Relaxed structures from a DFT study of these cases:
- (cyclopentadienyl)tris(dimethylamido)hafnium adsorbed on a full inhibitor layer of butylphosphonic acid (bound by BuPO3H2 + OH* → PC4H10O3* + H2O; 3.4 per nm²) on amorphous SiO2 with 4.1 OH per nm²
- the reaction [C4H9O3P]H* + HfCp(NMe2)3 → [C4H9O3P]Hf(C5H5)(NMe2)2* + HNMe2 (HfCp(NMe2)3 = (cyclopentadienyl)tris(dimethylamido)hafnium) at a full inhibitor layer of butylphosphonic acid (bound by BuPO3H2 + OH* → PC4H10O3* + H2O; 3.4 per nm²) on amorphous SiO2 with 4.1 OH per nm²
- the reaction O-H* + HfCp(NMe2)3 → O-Hf(C5H5)(NMe2)2* + HNMe2 (HfCp(NMe2)3 = (cyclopentadienyl)tris(dimethylamido)hafnium) at a full inhibitor layer of butylphosphonic acid (bound by BuPO3H2 + OH* → PC4H10O3* + H2O; 3.4 per nm²) on amorphous SiO2 with 4.1 OH per nm²
- (cyclopentadienyl)tris(dimethylamido)hafnium adsorbed on a full inhibitor layer of butylphosphonic acid (bound by BuPO3H2 + OH* → PC4H10O3* + H2O; 3.4 per nm²), less one molecule per cell, on amorphous SiO2 with 4.1 OH per nm²
- the reaction O-H* + HfCp(NMe2)3 → O-Hf(C5H5)(NMe2)2* + HNMe2 (HfCp(NMe2)3 = (cyclopentadienyl)tris(dimethylamido)hafnium) at a full inhibitor layer of butylphosphonic acid (bound by BuPO3H2 + OH* → PC4H10O3* + H2O; 3.4 per nm²), less one molecule per cell, on amorphous SiO2 with 4.1 OH per nm²
- the reaction [C4H9O3P]H* + HfCp(NMe2)3 → [C4H9O3P]Hf(C5H5)(NMe2)2* + HNMe2 (HfCp(NMe2)3 = (cyclopentadienyl)tris(dimethylamido)hafnium) at a full inhibitor layer of butylphosphonic acid (bound by BuPO3H2 + OH* → PC4H10O3* + H2O; 3.4 per nm²), less one molecule per cell, on amorphous SiO2 with 4.1 OH per nm²

They can include metastable forms and reference structures, such as a clean host or a free molecule. Learned potentials proposed many of the starting structures, and made any amorphous part.

A slab (C31H80HfN3O70P5Si29), relaxed in r2SCAN+rVV10 with the first 34 atoms held:
219
Lattice="12.0481 0 0 -0.1842 12.0409 0 0 0 32.5" pbc="T T F"
H 6.495 8.504 6
H 1.397 2.37 6.221
H 5.891 4.253 6.189
H 11.44 11.547 6.236
O 0.269 11.591 6.618
O 0.771 2.226 6.933
O 8.161 3.645 7.092
H 10.633 4.226 7.212
Si 6.606 3.958 7.436
Si 6.571 8.685 7.449
Si 0.771 0.764 7.654
O 7.192 10.182 7.744
H 2.94 4.14 7.884
Si 9.444 3.98 8.027
O 5.941 2.668 8.148
O 7.549 7.546 8.092
O 5.076 8.57 8.086
O 2.237 0.405 8.21
O 6.488 5.182 8.481
O 9.145 0.083 8.704
O 11.695 0.874 8.784
O 9.067 5.368 8.81
O 3.884 10.753 8.875
O 9.703 2.679 8.951
Si 7.654 6.183 8.968
Si 7.948 10.878 9.001
Si 3.326 0.06 9.347
Si 10.2 1.178 9.301
Si 4.285 9.267 9.312
O 8.806 9.659 9.647
O 2.968 8.441 9.835
O 6.863 11.426 10.101
O 5.329 9.28 10.562
O 2.308 11.819 10.685
Si 2.994 4.302 9.33
O 2.99 5.896 9.472
O 4.47 1.166 9.662
Si 5.349 2.524 9.66
O 4.363 3.75 9.985
O 1.781 3.606 10.149
O 7.306 6.47 10.513
Si 2.845 7.028 10.583
O 6.508 2.66 10.8
O 10.31 1.092 10.902
Si 9.191 9.486 11.219
O 1.403 6.816 11.3
O 11.713 3.259 11.538
O 10.667 10.042 11.477
O 4.131 7.035 11.582
Si 1.278 3.317 11.666
O 9.014 7.974 11.746
Si 7.095 11.483 11.715
O 9.019 3.172 11.782
Si 10.433 2.355 11.924
Si 4.988 8.387 11.917
Si 7.578 2.454 11.997
Si 7.686 7.062 11.958
Si 2.002 0.313 12.123
O 7.89 0.88 12.058
O 8.174 10.368 12.103
O 1.984 1.945 12.209
O 0.302 11.88 12.294
O 6.422 7.934 12.529
O 1.648 4.583 12.643
Si 1.125 6.121 12.743
Si 11.434 10.652 12.758
O 5.87 11.275 12.762
O 3.996 9.249 12.865
O 8.064 5.87 12.968
O 0.325 9.416 13.221
O 11.633 6.157 13.295
O 2.715 11.609 13.257
O 10.726 1.804 13.394
O 7.018 2.825 13.492
H 5.601 4.362 13.53
O 5.3 5.256 13.764
O 1.864 7.159 13.77
Si 3.344 10.273 13.94
O 10.435 11.261 13.889
Si 1.097 8.509 14.31
Si 5.895 11.35 14.404
Si 10.254 0.706 14.476
Si 8.486 5.568 14.497
O 8.693 1.002 14.726
O 9.205 4.147 14.657
H 4.256 7.396 14.669
Si 7.361 1.907 14.836
Si 11.225 6.547 14.832
O 6.155 0.824 14.901
O 9.604 6.718 14.945
O 2.268 9.471 14.865
O 4.513 10.729 14.943
O 7.111 10.434 14.969
P 5.564 5.564 15.3
O -0.088 7.944 15.276
O 7.149 5.746 15.424
H 9.525 4.003 15.603
C 4.835 7.181 15.57
H 5.641 7.914 15.635
H 8.738 8.056 15.709
O 11.099 1.065 15.805
O 11.79 5.399 15.825
H 1.146 11.63 15.819
O 7.329 2.793 16.177
O 5.027 4.528 16.196
O 7.966 8.434 16.173
P 7.873 9.999 16.293
H -0.086 10.497 16.391
O 9.199 10.659 16.379
H 3.114 6.496 16.675
C 0.587 11.305 16.702
C 3.912 7.237 16.796
H 3.435 8.222 16.798
H 3.307 11.765 16.956
H 4.944 3.107 17.056
O 10.027 4.158 17.123
P 11.755 0.617 17.173
P 11.29 4.931 17.282
O 5.27 2.312 17.547
H 5.869 9.707 17.505
H 9.807 11.52 17.532
H 1.872 9.835 17.596
P 6.839 2.397 17.67
H 10.437 7.117 17.687
C 6.811 10.232 17.689
O 0.423 1.73 17.832
C 1.552 10.861 17.804
H 6.61 11.306 17.766
H 0.407 3.145 17.865
O 0.433 4.189 17.91
C 2.775 11.763 17.913
H 6.962 4.724 18.033
O 10.609 0.063 18.071
H 2.642 0.751 18.09
O 7.426 1.132 18.139
H 5.083 6.035 18.141
C 4.595 7.012 18.141
C 11.129 6.453 18.217
H 0.064 6.939 18.21
H 5.385 7.758 18.286
C 7.237 3.849 18.629
H 8.322 3.863 18.741
H 4.054 10.285 18.837
H 1.027 10.83 18.765
H 7.658 8.656 18.915
C 7.507 9.741 18.967
H 8.505 10.192 19.025
C 3.715 11.31 19.014
H 4.593 11.953 19.074
H 2.837 6.298 19.179
C 3.598 7.075 19.291
H 3.09 8.043 19.325
H 2.402 2.762 19.566
H 9.638 5.804 19.627
C 10.649 6.221 19.649
H 10.391 3.265 19.747
H 5.447 3.78 19.841
H 9.605 0.76 20.049
C 6.53 3.861 19.985
H 10.005 8.243 20.027
H 3.22 11.322 19.989
H 11.287 5.471 20.124
H 6.562 6.005 20.182
H 5.745 9.661 20.205
C 6.748 10.097 20.239
H 4.087 6.922 20.255
H 6.618 11.183 20.277
H 2.246 1.243 20.458
H 1.364 4.783 20.459
C 10.666 7.497 20.483
H 11.673 7.927 20.458
C 2.366 2.32 20.572
H 6.84 2.985 20.566
H 0.101 10.278 20.633
H 10.611 11.142 20.644
C 10.028 2.836 20.67
C 9.634 1.492 20.84
C 6.842 5.126 20.776
H 7.924 5.183 20.93
H 3.341 2.512 21.049
C 11.441 10.827 21.273
N 1.28 2.869 21.358
C 1.395 4.308 21.452
H 7.574 8.517 21.474
C 7.478 9.606 21.481
H 8.486 10.025 21.534
C 9.9 3.487 21.921
H 2.345 4.606 21.924
C 10.254 7.247 21.927
N 0.033 11.948 21.911
H 5.05 5.098 21.997
H 9.274 6.766 21.981
H 11.067 10.1 22.012
H 1.931 11.011 21.952
H 10.132 4.52 22.135
H 0.59 4.732 22.061
C 6.135 5.156 22.123
C 9.248 1.312 22.191
Hf 11.78 1.868 22.223
H 10.974 6.599 22.432
H 6.949 9.888 22.393
H 10.194 8.176 22.495
H 8.903 0.388 22.632
C 1.212 11.491 22.634
H 6.442 4.308 22.738
H 6.359 6.071 22.676
C 9.408 2.544 22.859
H 1.907 0.281 23.126
H 0.953 10.751 23.406
H 9.221 2.736 23.904
H 1.95 3.274 23.941
N 0.225 2.11 24.197
C 1.369 2.809 24.737
H 10.685 0.894 24.854
C 11.517 1.478 25.256
H 2.036 2.124 25.286
H 1.07 3.595 25.449
H 0.098 0.789 25.839
H 11.1 2.211 25.966

A slab (C31H80HfN3O70P5Si29), relaxed in r2SCAN+rVV10 with the first 34 atoms held:
219
Lattice="12.0481 0 0 -0.1842 12.0409 0 0 0 32.5" pbc="T T F"
H 6.495 8.504 6
H 1.397 2.37 6.221
H 5.891 4.253 6.189
H 11.44 11.547 6.236
O 0.269 11.591 6.618
O 0.771 2.226 6.933
O 8.161 3.645 7.092
H 10.633 4.226 7.212
Si 6.606 3.958 7.436
Si 6.571 8.685 7.449
Si 0.771 0.764 7.654
O 7.192 10.182 7.744
H 2.94 4.14 7.884
Si 9.444 3.98 8.027
O 5.941 2.668 8.148
O 7.549 7.546 8.092
O 5.076 8.57 8.086
O 2.237 0.405 8.21
O 6.488 5.182 8.481
O 9.145 0.083 8.704
O 11.695 0.874 8.784
O 9.067 5.368 8.81
O 3.884 10.753 8.875
O 9.703 2.679 8.951
Si 7.654 6.183 8.968
Si 7.948 10.878 9.001
Si 3.326 0.06 9.347
Si 10.2 1.178 9.301
Si 4.285 9.267 9.312
O 8.806 9.659 9.647
O 2.968 8.441 9.835
O 6.863 11.426 10.101
O 5.329 9.28 10.562
O 2.308 11.819 10.685
Si 2.992 4.302 9.331
O 3.005 5.897 9.471
O 4.474 1.162 9.663
Si 5.35 2.524 9.659
O 4.358 3.743 9.986
O 1.776 3.615 10.154
O 7.306 6.468 10.514
Si 2.852 7.028 10.582
O 6.516 2.671 10.791
O 10.313 1.084 10.901
Si 9.19 9.483 11.218
O 1.411 6.813 11.294
O 10.676 10.018 11.461
O 11.716 3.245 11.562
O 4.131 7.041 11.59
Si 1.28 3.317 11.673
O 9.008 7.973 11.748
Si 7.095 11.485 11.715
O 9.035 3.164 11.789
Si 10.442 2.33 11.943
Si 4.984 8.395 11.924
O 7.893 0.883 12.04
Si 7.59 2.456 11.981
Si 7.68 7.065 11.959
Si 1.999 0.312 12.12
O 8.176 10.372 12.101
O 1.988 1.944 12.208
O 0.301 11.868 12.274
O 6.417 7.936 12.532
O 1.653 4.584 12.647
Si 1.136 6.124 12.739
Si 11.455 10.623 12.735
O 5.869 11.303 12.767
O 4.006 9.256 12.888
O 8.044 5.877 12.98
O 0.36 9.396 13.191
O 11.638 6.182 13.267
O 2.706 11.609 13.256
O 10.73 1.751 13.402
O 7.029 2.819 13.483
H 5.662 4.257 13.662
O 1.881 7.154 13.772
O 5.296 5.121 13.921
O 10.459 11.208 13.873
Si 3.338 10.284 13.952
Si 1.112 8.504 14.307
Si 5.887 11.364 14.411
Si 10.258 0.635 14.477
Si 8.513 5.573 14.493
O 9.262 4.16 14.596
O 8.691 0.952 14.676
Si 7.395 1.889 14.804
Si 11.24 6.548 14.811
H 4.301 7.29 14.752
O 6.168 0.839 14.931
O 9.623 6.724 14.945
O 2.263 9.482 14.882
O 7.078 10.416 14.96
O 4.494 10.771 14.954
O -0.076 7.942 15.27
P 5.625 5.477 15.433
H 9.606 3.975 15.522
O 7.208 5.723 15.468
C 4.85 7.081 15.674
H 8.752 8.104 15.746
O 11.084 1.01 15.809
O 11.828 5.374 15.761
H 5.642 7.828 15.77
O 7.468 2.809 16.133
O 7.999 8.488 16.231
H 0.676 11.084 16.16
P 7.917 10.067 16.271
O 9.22 10.75 16.283
O 5.193 4.448 16.398
H 3.169 6.296 16.776
H 3.332 8.048 16.835
C 3.896 7.109 16.875
H 11.354 10.416 17.045
O 10.153 4.021 17.053
C 0.149 11.106 17.122
H 2.884 11.17 17.088
P 11.664 0.698 17.241
P 11.384 4.848 17.214
H 5.183 2.879 17.278
O 0.648 1.714 17.592
H 10.399 6.961 17.645
H 5.938 9.779 17.551
O 5.654 2.136 17.723
P 7.201 2.428 17.663
H 0.575 3.068 17.71
C 6.867 10.343 17.682
H 6.624 11.408 17.707
O 0.557 4.139 17.811
H 9.54 0.899 18.048
H 7.233 4.767 18.02
O 7.982 1.235 18.069
C 11.174 6.367 18.147
H 0.066 6.923 18.051
C 2.494 11.382 18.09
H 2.568 0.424 18.153
H 5.248 6.127 18.229
C 4.587 6.998 18.23
H 1.243 9.636 18.229
C 1.125 10.727 18.24
O 10.495 0.654 18.256
H 5.226 7.875 18.391
C 7.519 3.9 18.621
H 8.599 3.941 18.768
H 7.798 8.863 18.949
H 3.732 9.84 18.986
C 7.606 9.943 18.966
H 8.583 10.438 18.976
C 3.49 10.898 19.129
H 4.418 11.468 19.076
H 2.993 5.948 19.238
H 0.699 10.978 19.219
C 3.582 6.86 19.365
H 2.888 7.705 19.389
H 2.47 2.478 19.525
C 10.816 6.178 19.617
H 9.861 5.65 19.699
H 5.692 3.812 19.778
H 10.675 2.909 19.871
H 9.962 8.136 19.883
C 6.77 3.88 19.957
H 11.568 5.542 20.094
H 3.093 11.005 20.143
H 6.806 6.016 20.217
H 11.678 8.05 20.225
H 5.861 9.836 20.225
C 6.85 10.305 20.238
H 1.491 4.58 20.306
H 4.075 6.809 20.338
H 6.686 11.387 20.257
C 10.731 7.512 20.353
H 7.054 2.986 20.526
H 10.011 0.436 20.581
H 2.469 1.075 20.603
C 2.568 2.16 20.573
C 7.067 5.119 20.793
H 3.586 2.423 20.904
C 10.334 2.609 20.852
H 8.144 5.169 20.98
C 9.997 1.291 21.236
C 1.643 4.222 21.334
N 1.565 2.78 21.413
H 7.75 8.783 21.495
C 7.608 9.867 21.483
H 0.387 10.093 21.531
H 8.599 10.328 21.518
H 2.627 4.591 21.666
H 10.854 10.871 21.693
C 10.431 7.346 21.835
C 10.201 3.435 21.995
H 10.401 4.496 22.045
H 0.894 4.696 21.979
H 5.242 5.053 21.962
H 9.494 6.805 21.989
C 6.322 5.111 22.12
C 11.815 10.726 22.186
H 11.226 6.786 22.335
H 10.341 8.31 22.335
H 7.079 10.146 22.395
H 2.358 11.153 22.424
Hf 0.084 1.922 22.505
N 0.41 11.984 22.466
C 9.634 1.305 22.606
H 6.616 4.247 22.721
H 6.528 6.011 22.703
C 9.757 2.63 23.075
H 11.643 10.147 23.108
C 1.708 11.749 23.083
H 9.334 0.447 23.19
H 2.41 0.649 23.289
H 2.361 3.574 23.894
H 1.614 11.204 24.034
H 9.57 2.975 24.08
N 0.626 2.505 24.399
C 1.771 3.307 24.771
H 11.111 1.431 25.314
H 1.474 4.239 25.279
H 2.431 2.765 25.467
C 11.927 2.11 25.574
H 11.489 2.974 26.101
H 0.52 1.584 26.297

A slab (C31H80HfN3O70P5Si29), relaxed in r2SCAN+rVV10 with the first 34 atoms held:
219
Lattice="12.0481 0 0 -0.1842 12.0409 0 0 0 32.5" pbc="T T F"
H 6.495 8.504 6
H 1.397 2.37 6.221
H 5.891 4.253 6.189
H 11.44 11.547 6.236
O 0.269 11.591 6.618
O 0.771 2.226 6.933
O 8.161 3.645 7.092
H 10.633 4.226 7.212
Si 6.606 3.958 7.436
Si 6.571 8.685 7.449
Si 0.771 0.764 7.654
O 7.192 10.182 7.744
H 2.94 4.14 7.884
Si 9.444 3.98 8.027
O 5.941 2.668 8.148
O 7.549 7.546 8.092
O 5.076 8.57 8.086
O 2.237 0.405 8.21
O 6.488 5.182 8.481
O 9.145 0.083 8.704
O 11.695 0.874 8.784
O 9.067 5.368 8.81
O 3.884 10.753 8.875
O 9.703 2.679 8.951
Si 7.654 6.183 8.968
Si 7.948 10.878 9.001
Si 3.326 0.06 9.347
Si 10.2 1.178 9.301
Si 4.285 9.267 9.312
O 8.806 9.659 9.647
O 2.968 8.441 9.835
O 6.863 11.426 10.101
O 5.329 9.28 10.562
O 2.308 11.819 10.685
Si 2.998 4.302 9.33
O 3.016 5.897 9.465
O 4.474 1.161 9.662
Si 5.352 2.52 9.66
O 4.363 3.742 9.987
O 1.779 3.617 10.151
O 7.306 6.464 10.516
Si 2.854 7.026 10.577
O 6.516 2.657 10.796
O 10.311 1.082 10.901
Si 9.185 9.476 11.219
O 1.408 6.812 11.277
O 11.708 3.252 11.541
O 10.67 10.014 11.458
O 4.128 7.04 11.592
Si 1.271 3.321 11.666
Si 7.093 11.48 11.714
O 9.03 3.157 11.796
O 9.003 7.966 11.752
Si 10.443 2.332 11.939
Si 4.978 8.397 11.923
Si 7.586 2.446 11.992
Si 7.67 7.063 11.964
Si 1.994 0.312 12.12
O 7.898 0.873 12.056
O 8.167 10.361 12.1
O 1.972 1.944 12.204
O 0.3 11.856 12.275
O 6.409 7.939 12.531
O 1.634 4.588 12.642
Si 1.125 6.132 12.723
Si 11.447 10.616 12.735
O 5.86 11.3 12.757
O 3.997 9.257 12.884
O 8.011 5.882 13
O 11.621 6.217 13.23
O 0.341 9.384 13.195
O 2.707 11.617 13.256
O 10.759 1.761 13.398
O 7.027 2.803 13.496
H 5.666 4.179 13.816
O 1.875 7.152 13.762
O 10.445 11.205 13.868
Si 3.335 10.288 13.95
O 5.257 5.02 14.089
Si 1.107 8.498 14.306
Si 5.896 11.342 14.4
Si 10.293 0.643 14.474
Si 8.5 5.574 14.507
O 9.238 4.156 14.578
O 8.737 0.979 14.702
Si 7.417 1.878 14.816
Si 11.234 6.544 14.787
H 4.478 7.337 14.78
O 6.207 0.809 14.939
O 2.254 9.487 14.873
O 7.089 10.376 14.919
O 4.498 10.768 14.949
O 9.62 6.718 14.953
O -0.07 7.921 15.278
H 9.628 3.934 15.481
O 7.22 5.734 15.512
P 5.645 5.453 15.565
O 11.841 5.329 15.67
O 11.169 0.961 15.788
C 4.832 7.04 15.771
H 8.733 8.108 15.822
O 7.456 2.806 16.144
H 5.591 7.765 16.077
O 7.968 8.485 16.293
P 7.86 10.064 16.287
O 9.152 10.762 16.35
H 0.884 11.006 16.397
O 5.28 4.476 16.609
H 3.029 6.125 16.56
H 3.054 7.883 16.611
H 11.297 10.418 16.732
C 3.667 6.99 16.771
O 10.28 3.821 16.932
P 11.469 4.707 17.101
C 0.079 11 17.139
P 11.712 0.637 17.233
H 2.858 11.651 17.224
H 5.252 2.904 17.395
H 5.837 9.694 17.464
H 6.333 11.39 17.482
O 0.762 1.587 17.581
H 0.714 2.957 17.584
O 0.697 4.033 17.618
C 6.693 10.365 17.601
P 7.256 2.341 17.661
H 3.183 9.974 17.678
O 5.702 2.118 17.792
H 10.232 6.599 17.754
O 8.005 1.093 17.943
H -0.082 6.889 17.874
H 9.568 0.831 17.984
C 11.177 6.165 18.106
C 3.013 10.982 18.073
O 10.537 0.712 18.241
C 4.101 6.955 18.233
H 0.744 9.323 18.267
H 7.163 4.594 18.394
H 4.753 6.093 18.398
H 4.694 7.852 18.455
C 0.565 10.389 18.457
H 8.769 3.866 18.6
H 3.93 11.307 18.565
C 7.697 3.699 18.725
H 2.316 5.98 18.97
H 2.251 7.749 19.049
C 7.33 10.206 18.984
H 8.261 10.779 19.01
C 1.834 11.01 19.038
H 2.789 2.851 19.183
C 2.904 6.88 19.173
H 7.595 9.155 19.151
H 11.803 10.437 19.192
H 1.822 0 19.346
C 11.114 5.921 19.612
H 10.485 5.053 19.832
H 11.644 2.69 19.873
H 6.119 11.729 19.877
H 0.069 5.673 19.973
H 9.544 7.323 20.029
H 11.148 8.028 20.042
H 2.092 10.465 19.953
H 4.017 1 20.055
H 5.489 10.104 20.105
C 6.413 10.696 20.098
C 2.599 3.162 20.221
C 7.345 3.331 20.173
H 1.686 3.758 20.225
H 3.215 6.848 20.219
H 6.266 3.162 20.257
H 7.835 2.387 20.437
C 10.577 7.144 20.35
H 3.433 3.82 20.519
H 10.501 0.445 20.688
C 11.366 2.47 20.893
H 7.314 5.361 20.895
C 3.734 1.268 21.083
N 2.493 2.024 21.106
H 8.855 4.538 21.096
C 7.772 4.402 21.168
C 10.773 1.267 21.332
H 4.569 1.849 21.508
H 0.422 9.579 21.516
C 7.086 10.633 21.461
H 7.974 11.27 21.482
H 3.652 0.34 21.655
H 7.401 9.613 21.7
H 11.14 10.727 21.731
C 10.634 6.997 21.863
C 11.568 3.295 22.026
H -0.022 4.274 22.033
H 10.09 6.109 22.196
H 11.667 6.904 22.209
C -0.023 10.311 22.212
H 6.417 10.969 22.256
Hf 1.06 1.353 22.393
H 10.198 7.864 22.362
H 2.628 10.07 22.5
C 7.405 4.032 22.598
N 0.924 11.339 22.58
C 10.605 1.344 22.738
H 6.326 3.894 22.706
H 7.893 3.098 22.89
H 11.696 9.738 23.094
C 11.09 2.602 23.167
C 2.076 10.712 23.208
H 7.715 4.804 23.305
H 10.189 0.574 23.372
H 3.423 3.196 23.372
H 2.767 11.46 23.601
H 1.768 10.068 24.047
N 2.017 1.843 24.128
H 11.111 2.964 24.184
C 3.041 2.843 24.332
H 3.887 2.439 24.91
H 2.663 3.714 24.891
H 0.731 0.588 25.217
C 1.501 1.348 25.386
H 2.293 0.882 25.992
H 1.056 2.149 25.999

A slab (C20H57O70P5Si29), relaxed in r2SCAN+rVV10 with the first 34 atoms held:
181
Lattice="12.0481 0 0 -0.1842 12.0409 0 0 0 30" pbc="T T F"
H 6.495 8.504 6
H 1.397 2.37 6.221
H 5.891 4.253 6.189
H 11.44 11.547 6.236
O 0.269 11.591 6.618
O 0.771 2.226 6.933
O 8.161 3.645 7.092
H 10.633 4.226 7.212
Si 6.606 3.958 7.436
Si 6.571 8.685 7.449
Si 0.771 0.764 7.654
O 7.192 10.182 7.744
H 2.94 4.14 7.884
Si 9.444 3.98 8.027
O 5.941 2.668 8.148
O 7.549 7.546 8.092
O 5.076 8.57 8.086
O 2.237 0.405 8.21
O 6.488 5.182 8.481
O 9.145 0.083 8.704
O 11.695 0.874 8.784
O 9.067 5.368 8.81
O 3.884 10.753 8.875
O 9.703 2.679 8.951
Si 7.654 6.183 8.968
Si 7.948 10.878 9.001
Si 3.326 0.06 9.346
Si 10.2 1.178 9.301
Si 4.285 9.267 9.312
O 8.806 9.659 9.647
O 2.968 8.441 9.835
O 6.863 11.426 10.101
O 5.329 9.28 10.562
O 2.308 11.819 10.685
Si 2.996 4.302 9.332
O 3.012 5.897 9.471
O 4.475 1.161 9.662
Si 5.352 2.521 9.66
O 4.362 3.741 9.988
O 1.779 3.621 10.159
O 7.307 6.466 10.515
Si 2.853 7.028 10.582
O 6.519 2.659 10.795
O 10.315 1.079 10.901
Si 9.189 9.481 11.216
O 1.409 6.814 11.288
O 10.675 10.017 11.452
O 11.713 3.239 11.558
O 4.13 7.042 11.593
Si 1.275 3.321 11.675
O 9.01 7.971 11.745
Si 7.095 11.482 11.713
O 9.039 3.154 11.795
Si 10.446 2.321 11.948
Si 4.985 8.396 11.924
O 7.904 0.873 12.047
Si 7.595 2.445 11.984
Si 7.682 7.064 11.959
Si 1.996 0.314 12.119
O 8.17 10.363 12.1
O 1.983 1.946 12.208
O 0.3 11.865 12.276
O 6.417 7.933 12.531
O 1.628 4.591 12.651
Si 1.118 6.135 12.733
Si 11.454 10.616 12.729
O 5.858 11.313 12.754
O 4.008 9.258 12.888
O 8.054 5.884 12.984
O 11.616 6.222 13.248
O 0.358 9.389 13.184
O 2.706 11.613 13.253
O 10.747 1.742 13.409
O 7.037 2.8 13.489
H 5.704 4.191 13.674
O 1.872 7.155 13.77
O 5.311 5.049 13.916
Si 3.336 10.288 13.949
O 10.448 11.189 13.866
Si 1.108 8.506 14.307
Si 5.886 11.359 14.397
Si 10.281 0.619 14.481
Si 8.52 5.573 14.497
O 9.269 4.162 14.578
O 8.72 0.951 14.696
H 4.311 7.238 14.666
Si 7.415 1.875 14.811
Si 11.238 6.559 14.807
O 6.191 0.824 14.943
O 2.259 9.487 14.876
O 7.082 10.396 14.914
O 4.494 10.777 14.95
O 9.623 6.717 14.98
O -0.079 7.95 15.278
P 5.624 5.448 15.418
H 9.676 3.935 15.471
O 7.203 5.723 15.458
C 4.804 7.033 15.619
O 11.88 5.372 15.696
O 11.139 0.923 15.81
H 5.57 7.799 15.772
H 8.7 8.101 15.836
O 7.486 2.805 16.128
O 7.928 8.494 16.282
P 7.855 10.075 16.274
O 9.161 10.748 16.332
O 5.209 4.44 16.411
H 0.889 10.952 16.404
H 3.101 6.175 16.64
H 3.162 7.935 16.649
H 11.295 10.355 16.692
C 3.773 7.032 16.756
O 10.365 3.778 16.906
P 11.584 4.623 17.08
C 0.067 10.929 17.126
P 11.72 0.574 17.236
H 5.269 2.96 17.364
O 0.833 3.903 17.441
H 5.798 9.846 17.427
H 2.798 11.707 17.372
O 0.817 1.486 17.534
H 0.807 2.81 17.477
C 6.718 10.414 17.601
H 6.469 11.478 17.559
P 7.295 2.494 17.683
O 5.749 2.24 17.841
H 3.226 10.049 17.814
H 7.16 4.817 17.934
H 10.476 6.519 17.98
H 9.639 0.923 18.086
O 8.074 1.313 18.121
H 0.183 6.653 18.096
C 11.388 5.97 18.25
C 4.381 7.012 18.153
H 0.773 9.243 18.213
C 2.96 11.033 18.216
O 10.588 0.665 18.288
H 5.008 6.123 18.262
H 5.039 7.881 18.276
H 8.753 4.195 18.37
C 0.525 10.288 18.44
C 7.68 4.036 18.494
H 3.82 11.415 18.766
H 7.613 9.021 18.989
C 7.342 10.083 18.959
H 2.676 6.126 19.146
H 2.666 7.896 19.147
H 11.728 10.26 19.135
H 8.27 10.654 19.066
C 1.729 10.95 19.111
C 3.308 7.014 19.233
H 1.459 11.956 19.442
C 11.335 5.522 19.709
H 10.505 4.822 19.856
H 0.199 4.967 19.949
C 7.26 4.066 19.964
H 6.85 6.175 19.997
H 5.476 9.845 20.005
H 1.969 10.378 20.014
H 6.211 3.769 20.059
C 6.411 10.407 20.118
H 6.145 11.469 20.07
H 3.744 7.02 20.234
H 10.305 7.29 20.376
H 7.844 3.334 20.532
H 8.49 5.762 20.452
H -0.002 7.375 20.526
C 7.446 5.454 20.57
C 11.188 6.706 20.659
H 7.296 9.026 21.536
C 7.05 10.089 21.463
H 7.977 10.652 21.593
C 7.054 5.507 22.039
C 11.079 6.278 22.115
H 6 5.252 22.171
H 10.205 5.642 22.271
H 6.388 10.337 22.294
H 11.958 5.709 22.422
H 7.213 6.5 22.462
H 7.64 4.797 22.626
H 10.988 7.139 22.779
